Relaxed crystal structures

Pb3P2S8 (P213), relaxed in r2SCAN+rVV10:
{"group": "P2_13", "cell": {"a": 10.931}, "sites": [["Pb", "12b", 0.0072, 0.2753, 0.8878], ["P", "4a", 0.4015, 0.4015, 0.4015], ["P", "4a", 0.6765, 0.6765, 0.6765], ["S", "4a", 0.2937, 0.2937, 0.2937], ["S", "4a", 0.7864, 0.7864, 0.7864], ["S", "12b", 0.0081, 0.7449, 0.342], ["S", "12b", 0.0197, 0.701, 0.0377]]}

Sn2P2S6 (P21/c), relaxed in r2SCAN+rVV10:
{"group": "P2_1/n", "cell": {"a": 9.431, "b": 7.457, "c": 6.534, "beta": 91.14}, "sites": [["Sn", "4e", 0.218, 0.3625, 0.9582], ["P", "4e", 0.0695, 0.3913, 0.4439], ["S", "4e", 0.2632, 0.4984, 0.3995], ["S", "4e", 0.9724, 0.3088, 0.1775], ["S", "4e", 0.0589, 0.1956, 0.6569]]}

LaTh2PS4 (Pnma), relaxed in r2SCAN+rVV10:
{"group": "Pnma", "cell": {"a": 12.148, "b": 8.241, "c": 7.565}, "sites": [["Th", "8d", 0.1824, 1.0005, 0.0102], ["La", "4c", 0.0093, 0.25, 0.5833], ["S", "8d", 0.3929, 0.0462, 0.1619], ["S", "4c", 0.1865, 0.25, 0.3164], ["S", "4c", 0.4997, 0.25, 0.526], ["P", "4c", 0.2771, 0.25, 0.7856]]}

LaTh2PS4 (Pna21), relaxed in r2SCAN+rVV10:
{"group": "Pna2_1", "cell": {"a": 11.939, "b": 7.61, "c": 8.308}, "sites": [["Th", "4a", 0.182, 0.0153, 0], ["La", "4a", 0.1778, 0.0239, 0.4968], ["Th", "4a", 0.0105, 0.5843, 0.2482], ["S", "4a", 0.4017, 0.1581, 0.0449], ["S", "4a", 0.4076, 0.1717, 0.451], ["S", "4a", 0.1879, 0.3278, 0.2487], ["S", "4a", 0.5003, 0.5336, 0.2492], ["P", "4a", 0.2785, 0.7959, 0.2497]]}

LaTh2PS4 (Pna21), relaxed in r2SCAN+rVV10:
{"group": "Pna2_1", "cell": {"a": 12.129, "b": 7.644, "c": 8.241}, "sites": [["Th", "4a", 0.1727, 0.0103, 0], ["La", "4a", 0.175, 0.0178, 0.4993], ["Th", "4a", 0.0084, 0.5798, 0.2502], ["S", "4a", 0.3923, 0.1475, 0.0423], ["S", "4a", 0.4, 0.1612, 0.4559], ["S", "4a", 0.1866, 0.3291, 0.2498], ["P", "4a", 0.5013, 0.5381, 0.2512], ["S", "4a", 0.2827, 0.7963, 0.2503]]}

AcTh2PS4 (Pna21), relaxed in r2SCAN+rVV10:
{"group": "Pna2_1", "cell": {"a": 12.031, "b": 7.697, "c": 8.423}, "sites": [["Th", "4a", 0.1834, 0.0146, 0], ["Ac", "4a", 0.1755, 0.0289, 0.4962], ["Th", "4a", 0.0097, 0.5826, 0.2499], ["S", "4a", 0.4018, 0.1532, 0.0442], ["S", "4a", 0.413, 0.1776, 0.4538], ["S", "4a", 0.1885, 0.3324, 0.2495], ["S", "4a", 0.5004, 0.5371, 0.2509], ["P", "4a", 0.2801, 0.8004, 0.2503]]}

LaTh2PS4 (P212121), relaxed in r2SCAN+rVV10:
{"group": "P2_12_12_1", "cell": {"a": 11.947, "b": 8.331, "c": 7.595}, "sites": [["Th", "4a", 0.1792, 0.0012, 0.2711], ["La", "4a", 0.18, 0.4975, 0.2708], ["Th", "4a", 0.0104, 0.2478, 0.8334], ["S", "4a", 0.4045, 0.0489, 0.4178], ["S", "4a", 0.4055, 0.4563, 0.4127], ["S", "4a", 0.1879, 0.2361, 0.5774], ["S", "4a", 0.5006, 0.2523, 0.7834], ["P", "4a", 0.2789, 0.2391, 0.0464]]}

LaTh2PS4 (P21/c), relaxed in r2SCAN+rVV10:
{"group": "P2_1/a", "cell": {"a": 11.933, "b": 7.599, "c": 8.34, "beta": 89.98}, "sites": [["Th", "4e", 0.181, 0.0175, 0.0003], ["La", "4e", 0.1782, 0.0259, 0.4961], ["Th", "4e", 0.0104, 0.5832, 0.2502], ["S", "4e", 0.4023, 0.1621, 0.0469], ["S", "4e", 0.4089, 0.1701, 0.4542], ["S", "4e", 0.1877, 0.3269, 0.2389], ["S", "4e", 0.5003, 0.5336, 0.2343], ["P", "4e", 0.2786, 0.7965, 0.2432]]}

AcTh2PS4 (P21/c), relaxed in r2SCAN+rVV10:
{"group": "P2_1/a", "cell": {"a": 11.962, "b": 7.663, "c": 8.481, "beta": 90.24}, "sites": [["Th", "4e", 0.1812, 0.019, -0.0011], ["Ac", "4e", 0.1746, 0.0389, 0.4922], ["Th", "4e", 0.0103, 0.581, 0.2468], ["S", "4e", 0.4028, 0.1625, 0.0459], ["S", "4e", 0.4192, 0.1776, 0.4566], ["S", "4e", 0.1896, 0.332, 0.2352], ["S", "4e", 0.5009, 0.5361, 0.225], ["P", "4e", 0.2796, 0.802, 0.2379]]}

TlBiP2S6 (P21), relaxed in r2SCAN+rVV10:
{"group": "P2_1", "cell": {"a": 9.832, "b": 7.34, "c": 6.604, "beta": 91.17}, "sites": [["Tl", "2a", 0.5021, 0.63, 0.806], ["Bi", "2a", 1.0187, 0.3889, 0.714], ["P", "2a", 0.8245, 0.4127, 0.188], ["P", "2a", 0.6983, 0.6423, 0.3039], ["S", "2a", 0.0132, 0.5292, 0.1496], ["S", "2a", 0.5093, 0.5596, 0.334], ["S", "2a", 0.7437, 0.3249, 0.9255], ["S", "2a", 0.8066, 0.7251, 0.5577], ["S", "2a", 0.8252, 0.2235, 0.4161], ["S", "2a", 0.7293, 0.8362, 0.0892]]}

AcTh2PS4 (I4/mcm), relaxed in r2SCAN+rVV10:
{"group": "I4/mcm", "cell": {"a": 7.719, "c": 12.954}, "sites": [["Ac", "4a", 0, 0, 0.25], ["Th", "8h", 0.1616, 0.6616, 0], ["P", "4c", 0, 0, 0], ["S", "16l", 0.1499, 0.6499, 0.3588]]}

AcTh2PS4 (P212121), relaxed in r2SCAN+rVV10:
{"group": "P2_12_12_1", "cell": {"a": 12.054, "b": 8.458, "c": 7.641}, "sites": [["Th", "4a", 0.1798, 0.0001, 0.2737], ["Ac", "4a", 0.1772, 0.4945, 0.2792], ["Th", "4a", 0.0101, 0.2481, 0.8307], ["S", "4a", 0.4074, 0.0466, 0.4214], ["S", "4a", 0.4103, 0.4581, 0.4131], ["S", "4a", 0.1894, 0.2312, 0.5809], ["S", "4a", 0.5014, 0.2537, 0.7865], ["P", "4a", 0.281, 0.2316, 0.0517]]}
